Relaxed structures: P-3m1 Ti2O(0001) on P63/mmc C(0001)

3 cells of Ti2O(0001) on 4 of C(0001), with [01-10] along [11-20]; the film is strained by −3.8% and −3.8% in the plane and +2.8% along its normal. The learned potential PET-MAD placed the film on the substrate, for up to three pairs of terminations. DFT then relaxed up to 6 Å on each side of the interface, with the rest of the substrate held and the rest of the film rigid, and the same atoms of each slab alone.

The interface (32 C, 9 O and 18 Ti atoms), relaxed in r2SCAN+rVV10:
59
Lattice="4.912 0 0 -2.456 4.2539 0 0 0 40.32" pbc="T T F"
C -0.019 1.413 7.414
C 2.437 1.413 7.414
C 1.209 2.122 7.414
C 3.665 2.122 7.414
C -1.247 3.541 7.414
C 1.209 3.541 7.414
C -0.019 4.249 7.414
C 2.437 4.249 7.414
C 1.222 0.707 10.918
C 3.678 0.707 10.918
C 1.222 2.125 10.918
C 3.678 2.125 10.918
C -0.006 2.834 10.918
C 2.45 2.834 10.918
C -0.006 4.252 10.918
C 2.45 4.252 10.918
C 0.011 1.399 14.311
C 2.467 1.399 14.311
C -1.215 2.106 14.309
C 1.241 2.106 14.312
C -1.217 3.526 14.311
C 1.239 3.526 14.313
C -2.443 4.233 14.312
C 0.013 4.233 14.312
C 1.225 0.612 17.539
C 3.681 2.03 17.539
C 3.681 0.62 17.651
C 1.225 2.022 17.656
C -0.01 2.736 17.653
C 2.459 2.735 17.651
C -0.01 4.161 17.654
C 2.46 4.161 17.655
Ti 1.227 0.619 19.74
Ti 3.688 2.034 19.735
Ti 1.226 3.448 19.669
Ti 4.499 0.607 22.009
Ti 2.045 2.026 22.008
Ti -0.412 3.443 22.008
O 2.858 0.609 23.351
O 0.403 2.018 23.351
O 2.866 3.44 23.351
Ti 1.222 0.602 24.697
Ti 3.678 2.019 24.697
Ti 1.222 3.438 24.691
Ti 4.498 0.604 26.933
Ti 2.042 2.022 26.933
Ti -0.414 3.44 26.933
O 2.862 0.604 28.28
O 0.406 2.022 28.28
O 2.862 3.44 28.28
Ti 1.224 0.601 29.602
Ti 3.68 2.019 29.602
Ti 1.224 3.437 29.602
Ti 4.491 0.601 31.965
Ti 2.035 2.019 31.965
Ti -0.421 3.437 31.965
O 2.853 0.601 32.903
O 0.397 2.019 32.903
O 2.853 3.437 32.903

The strained slab of P-3m1 Ti2O(0001) alone (9 O and 18 Ti atoms), relaxed in r2SCAN+rVV10:
27
Lattice="4.912 0 0 -2.456 4.2539 0 0 0 26.88" pbc="T T F"
Ti 1.214 0.596 6.998
Ti 3.674 2.013 7.01
Ti 1.218 3.436 7.009
Ti 4.496 0.6 9.226
Ti 2.039 2.016 9.224
Ti -0.416 3.436 9.224
O 2.857 0.599 10.578
O 0.402 2.017 10.578
O 2.857 3.434 10.577
Ti 1.218 0.595 11.93
Ti 3.674 2.013 11.93
Ti 1.218 3.431 11.929
Ti 4.494 0.598 14.165
Ti 2.038 2.016 14.165
Ti -0.418 3.434 14.165
O 2.858 0.598 15.513
O 0.402 2.016 15.513
O 2.858 3.434 15.513
Ti 1.22 0.595 16.835
Ti 3.676 2.013 16.835
Ti 1.22 3.431 16.835
Ti 4.487 0.595 19.197
Ti 2.031 2.013 19.197
Ti -0.425 3.431 19.197
O 2.849 0.595 20.135
O 0.393 2.013 20.135
O 2.849 3.431 20.135

The interface (32 C, 9 O and 18 Ti atoms), relaxed in r2SCAN+rVV10:
59
Lattice="4.912 0 0 -2.456 4.2539 0 0 0 40.32" pbc="T T F"
C -0.019 1.413 6.853
C 2.437 1.413 6.853
C 1.209 2.122 6.853
C 3.665 2.122 6.853
C -1.247 3.541 6.853
C 1.209 3.541 6.853
C -0.019 4.249 6.853
C 2.437 4.249 6.853
C 1.222 0.707 10.357
C 3.678 0.707 10.357
C 1.222 2.125 10.357
C 3.678 2.125 10.357
C -0.006 2.834 10.357
C 2.45 2.834 10.357
C -0.006 4.252 10.357
C 2.45 4.252 10.357
C -0.022 1.394 13.813
C 2.434 1.394 13.813
C 1.208 2.102 13.813
C 3.664 2.102 13.813
C -1.25 3.521 13.813
C 1.206 3.521 13.813
C -0.02 4.229 13.813
C 2.436 4.229 13.813
C 1.217 0.637 17.232
C 3.673 0.638 17.232
C 1.216 2.057 17.233
C 3.672 2.056 17.232
C -0.011 2.765 17.233
C 2.445 2.764 17.23
C -0.012 4.184 17.231
C 2.444 4.183 17.233
O 0.449 1.184 20.28
O 2.909 2.605 20.282
O 0.45 4.022 20.282
Ti 3.728 1.19 21.222
Ti 1.272 2.607 21.215
Ti -1.184 4.026 21.226
Ti 2.099 1.207 23.604
Ti -0.355 2.623 23.604
Ti 2.099 4.04 23.604
O 0.461 1.203 24.946
O 2.918 2.621 24.946
O 0.461 4.039 24.945
Ti 3.735 1.2 26.259
Ti 1.279 2.619 26.259
Ti -1.177 4.037 26.259
Ti 2.091 1.201 28.512
Ti -0.365 2.619 28.512
Ti 2.091 4.037 28.512
O 0.452 1.202 29.866
O 2.908 2.62 29.866
O 0.452 4.038 29.866
Ti 3.728 1.2 31.172
Ti 1.272 2.618 31.172
Ti -1.184 4.036 31.172
Ti 2.081 1.2 33.458
Ti -0.375 2.618 33.458
Ti 2.081 4.036 33.458

The strained slab of P-3m1 Ti2O(0001) alone (9 O and 18 Ti atoms), relaxed in r2SCAN+rVV10:
27
Lattice="4.912 0 0 -2.456 4.2539 0 0 0 26.88" pbc="T T F"
O 0.449 1.184 6.855
O 2.905 2.602 6.855
O 0.449 4.02 6.855
Ti 3.726 1.188 7.782
Ti 1.27 2.606 7.782
Ti -1.186 4.024 7.782
Ti 2.097 1.198 10.172
Ti -0.36 2.616 10.172
Ti 2.097 4.034 10.172
O 0.458 1.196 11.514
O 2.914 2.614 11.514
O 0.458 4.032 11.514
Ti 3.732 1.194 12.825
Ti 1.276 2.612 12.825
Ti -1.181 4.03 12.825
Ti 2.088 1.194 15.079
Ti -0.368 2.612 15.079
Ti 2.088 4.03 15.079
O 0.449 1.195 16.432
O 2.905 2.613 16.432
O 0.449 4.031 16.432
Ti 3.725 1.194 17.738
Ti 1.269 2.612 17.738
Ti -1.187 4.03 17.738
Ti 2.078 1.194 20.025
Ti -0.378 2.612 20.025
Ti 2.078 4.029 20.025
